Relaxed structures: Pa-3 MgTe2(100) on F-43m BAs(110)

2 cells of MgTe2(100) on 6 of BAs(110), with [01-1] along [001]; the film is strained by +1.8% and −4.0% in the plane and +0.9% along its normal. The learned potential PET-MAD placed the film on the substrate, for up to three pairs of terminations. DFT then relaxed up to 6 Å on each side of the interface, with the rest of the substrate held and the rest of the film rigid, and the same atoms of each slab alone.

The interface (84 As, 84 B, 28 Mg and 56 Te atoms), relaxed in r2SCAN+rVV10:
252
Lattice="0 9.5609 0 -10.1409 0 0 0 0 60.48" pbc="T T F"
As -6.764 1.116 6.701
As -3.384 1.116 6.701
As -0.003 1.116 6.701
As -6.764 5.897 6.701
As -3.384 5.897 6.701
As -0.003 5.897 6.701
B -8.454 2.119 7.228
B -5.073 2.119 7.228
B -1.693 2.119 7.228
B -8.454 6.899 7.228
B -5.073 6.899 7.228
B -1.693 6.899 7.228
As -8.451 3.611 8.543
As -5.071 3.611 8.543
As -1.69 3.611 8.543
B -6.762 4.776 8.527
B -3.381 4.776 8.527
B -0.001 4.776 8.527
As -8.451 8.392 8.543
As -5.071 8.392 8.543
As -1.69 8.392 8.543
B -6.762 9.556 8.527
B -3.381 9.556 8.527
B -0.001 9.556 8.527
As -10.138 1.188 10.229
As -6.758 1.188 10.229
As -3.378 1.188 10.229
B -8.448 2.383 10.246
B -5.068 2.383 10.246
B -1.688 2.383 10.246
As -10.138 5.969 10.229
As -6.758 5.969 10.229
As -3.378 5.969 10.229
B -8.448 7.164 10.246
B -5.068 7.164 10.246
B -1.688 7.164 10.246
B -6.761 0 11.921
B -3.38 0 11.921
B 0 0 11.921
As -8.451 3.585 11.921
As -5.07 3.585 11.921
As -1.69 3.585 11.921
B -6.761 4.78 11.921
B -3.38 4.78 11.921
B 0 4.78 11.921
As -8.451 8.366 11.921
As -5.07 8.366 11.921
As -1.69 8.366 11.921
As -6.761 1.195 13.611
As -3.38 1.195 13.611
As 0 1.195 13.611
B -8.451 2.39 13.611
B -5.07 2.39 13.611
B -1.69 2.39 13.611
As -6.761 5.976 13.611
As -3.38 5.976 13.611
As 0 5.976 13.611
B -8.451 7.171 13.611
B -5.07 7.171 13.611
B -1.69 7.171 13.611
B -6.761 0 15.301
B -3.38 0 15.301
B 0 0 15.301
As -8.451 3.585 15.301
As -5.07 3.585 15.301
As -1.69 3.585 15.301
B -6.761 4.78 15.301
B -3.38 4.78 15.301
B 0 4.78 15.301
As -8.451 8.366 15.301
As -5.07 8.366 15.301
As -1.69 8.366 15.301
As -6.761 1.195 16.991
As -3.38 1.195 16.991
As 0 1.195 16.991
B -8.451 2.39 16.991
B -5.07 2.39 16.991
B -1.69 2.39 16.991
As -6.761 5.976 16.991
As -3.38 5.976 16.991
As 0 5.976 16.991
B -8.451 7.171 16.991
B -5.07 7.171 16.991
B -1.69 7.171 16.991
B -6.761 0 18.681
B -3.38 0 18.681
B 0 0 18.681
As -8.451 3.585 18.681
As -5.07 3.585 18.681
As -1.69 3.585 18.681
B -6.761 4.78 18.681
B -3.38 4.78 18.681
B 0 4.78 18.681
As -8.451 8.366 18.681
As -5.07 8.366 18.681
As -1.69 8.366 18.681
As -6.761 1.195 20.372
As -3.38 1.195 20.372
As 0 1.195 20.372
B -8.451 2.39 20.372
B -5.07 2.39 20.372
B -1.69 2.39 20.372
As -6.761 5.976 20.372
As -3.38 5.976 20.372
As 0 5.976 20.372
B -8.451 7.171 20.372
B -5.07 7.171 20.372
B -1.69 7.171 20.372
B -6.761 0 22.062
B -3.38 0 22.062
B 0 0 22.062
As -8.451 3.585 22.062
As -5.07 3.585 22.062
As -1.69 3.585 22.062
B -6.761 4.78 22.062
B -3.38 4.78 22.062
B 0 4.78 22.062
As -8.451 8.366 22.062
As -5.07 8.366 22.062
As -1.69 8.366 22.062
As -6.761 1.195 23.752
As -3.38 1.195 23.752
As 0 1.195 23.752
B -8.451 2.39 23.752
B -5.07 2.39 23.752
B -1.69 2.39 23.752
As -6.761 5.976 23.752
As -3.38 5.976 23.752
As 0 5.976 23.752
B -8.451 7.171 23.752
B -5.07 7.171 23.752
B -1.69 7.171 23.752
As -5.064 3.598 25.401
B -6.766 4.76 25.412
B -3.363 4.769 25.441
As -8.466 8.365 25.441
As -5.076 8.36 25.432
As -1.691 8.36 25.448
B -3.382 9.54 25.417
B -6.778 9.552 25.433
B -0.002 0.01 25.468
As -8.458 3.58 25.46
As -1.67 3.582 25.456
B -10.135 4.793 25.458
B -5.096 2.377 27.02
As -6.759 1.206 27.103
As -3.37 1.251 27.081
As -6.772 6.008 27.087
B -5.048 7.124 27.079
B -8.43 7.191 27.132
B -1.707 7.151 27.125
As -10.126 1.197 27.2
B -8.454 2.41 27.176
B -1.678 2.395 27.156
As -3.389 5.943 27.15
As -0.009 5.984 27.175
B -3.337 9.325 28.384
B -6.867 4.568 28.452
As -5.189 3.511 28.718
B -6.587 0.025 28.751
B -3.477 4.674 28.783
B -0.13 4.752 28.84
As -5.007 8.279 28.791
B -10.049 9.461 28.813
As -1.784 3.463 28.928
As -8.289 8.318 28.881
As -1.651 8.342 28.868
As -8.53 3.592 28.976
Te -5.759 1.409 30.543
Te -0.472 6.055 30.733
Te -9.678 0.524 30.987
Te -3.679 5.424 30.964
Mg -3.563 8.176 31.075
Mg -8.095 7.537 31.517
Mg -7.999 2.838 31.587
Mg -2.529 2.861 31.614
Te -6.438 5.167 32.032
Te -1.837 0.321 32.478
Te -0.18 4.037 32.628
Te -5.803 8.833 32.559
Te -4.131 2.848 34.258
Te -9.235 7.587 34.317
Te -8.11 1.683 34.398
Te -3.055 6.469 34.41
Mg -5.609 5.235 35.077
Mg -0.525 0.411 35.212
Mg -5.568 0.463 35.186
Mg -0.543 5.263 35.248
Te -1.951 2.838 35.988
Te -8.128 3.949 35.958
Te -7.021 7.619 35.988
Te -3.057 8.729 35.958
Te -9.553 0.447 37.89
Te -5.597 1.561 37.918
Te -4.482 5.228 37.89
Te -0.526 6.341 37.918
Mg -8.13 2.837 38.718
Mg -3.061 2.831 38.714
Mg -8.132 7.612 38.714
Mg -3.06 7.618 38.718
Te -1.634 0.44 39.547
Te -0.526 4.101 39.511
Te -6.704 5.221 39.547
Te -5.596 8.881 39.511
Te -4.172 2.825 41.44
Te -9.242 7.606 41.44
Te -8.128 1.708 41.471
Te -3.057 6.488 41.471
Mg -5.591 0.439 42.268
Mg -0.522 0.442 42.271
Mg -5.593 5.223 42.271
Mg -0.521 5.219 42.268
Te -1.951 2.838 43.096
Te -8.128 3.949 43.066
Te -7.021 7.619 43.096
Te -3.057 8.729 43.066
Te -9.553 0.447 44.998
Te -5.597 1.561 45.025
Te -4.482 5.228 44.998
Te -0.526 6.341 45.025
Mg -8.13 2.837 45.826
Mg -3.061 2.831 45.822
Mg -8.132 7.612 45.822
Mg -3.06 7.618 45.826
Te -0.526 4.101 46.619
Te -5.596 8.881 46.619
Te -1.634 0.44 46.655
Te -6.704 5.221 46.655
Te -4.172 2.825 48.548
Te -9.242 7.606 48.548
Te -8.128 1.708 48.579
Te -3.057 6.488 48.579
Mg -0.468 0.435 49.434
Mg -5.612 0.488 49.409
Mg -5.538 5.216 49.434
Mg -0.541 5.269 49.409
Te -8.127 4.002 50.077
Te -3.057 8.782 50.077
Te -1.924 2.844 50.152
Te -6.994 7.624 50.152
Te -5.641 1.511 52.219
Te -0.57 6.291 52.219
Te -9.592 0.377 52.267
Te -4.521 5.157 52.267
Mg -2.994 2.693 52.749
Mg -8.242 2.93 52.683
Mg -8.064 7.473 52.749
Mg -3.171 7.71 52.683
Te -0.598 3.997 53.749
Te -5.668 8.778 53.749
Te -1.741 0.342 53.863
Te -6.812 5.122 53.863

The strained slab of Pa-3 MgTe2(100) alone (28 Mg and 56 Te atoms), relaxed in r2SCAN+rVV10:
84
Lattice="0 9.5609 0 -10.1409 0 0 0 0 38.4" pbc="T T F"
Te -9.457 0.567 7.579
Te -4.387 5.347 7.579
Te -5.484 1.655 7.679
Te -0.414 6.436 7.678
Mg -3.119 3.001 8.699
Mg -8.189 7.781 8.699
Mg -7.971 2.732 8.758
Mg -2.9 7.512 8.758
Te -1.58 0.514 9.199
Te -0.465 4.156 9.231
Te -6.651 5.294 9.198
Te -5.536 8.936 9.232
Te -4.188 2.847 11.31
Te -9.259 7.628 11.31
Te -8.118 1.677 11.382
Te -3.047 6.457 11.383
Mg -0.571 0.469 12.04
Mg -5.641 5.25 12.04
Mg -5.562 0.412 12.051
Mg -0.491 5.193 12.051
Te -1.944 2.857 12.92
Te -8.121 3.968 12.89
Te -7.014 7.638 12.92
Te -3.05 8.748 12.89
Te -9.546 0.466 14.822
Te -5.59 1.58 14.85
Te -4.475 5.247 14.822
Te -0.519 6.36 14.85
Mg -3.054 2.85 15.646
Mg -8.124 7.631 15.646
Mg -8.123 2.856 15.651
Mg -3.053 7.637 15.651
Te -0.519 4.12 16.443
Te -5.589 8.901 16.443
Te -1.627 0.46 16.479
Te -6.697 5.24 16.479
Te -8.121 1.727 18.404
Te -4.165 2.845 18.372
Te -3.05 6.507 18.404
Te -9.235 7.625 18.372
Mg -5.584 0.458 19.2
Mg -0.515 0.461 19.204
Mg -5.586 5.242 19.204
Mg -0.514 5.239 19.2
Te -1.944 2.857 20.028
Te -8.121 3.968 19.998
Te -7.014 7.638 20.028
Te -3.05 8.748 19.998
Te -9.546 0.466 21.93
Te -4.475 5.247 21.93
Te -5.59 1.58 21.958
Te -0.519 6.36 21.958
Mg -8.123 2.856 22.758
Mg -3.054 2.85 22.754
Mg -8.124 7.631 22.754
Mg -3.053 7.637 22.758
Te -1.627 0.46 23.587
Te -0.519 4.12 23.551
Te -6.697 5.24 23.587
Te -5.589 8.901 23.551
Te -8.121 1.727 25.511
Te -4.165 2.845 25.48
Te -3.05 6.507 25.511
Te -9.235 7.625 25.48
Mg -5.605 0.507 26.341
Mg -0.534 5.288 26.341
Mg -0.461 0.454 26.366
Mg -5.531 5.235 26.366
Te -8.12 4.021 27.009
Te -3.05 8.801 27.009
Te -1.917 2.863 27.084
Te -6.987 7.643 27.084
Te -9.585 0.396 29.199
Te -5.634 1.53 29.152
Te -4.514 5.176 29.199
Te -0.563 6.31 29.152
Mg -8.235 2.949 29.615
Mg -3.164 7.729 29.615
Mg -2.987 2.712 29.681
Mg -8.057 7.492 29.681
Te -0.591 4.016 30.682
Te -5.661 8.797 30.682
Te -1.734 0.361 30.795
Te -6.805 5.141 30.795
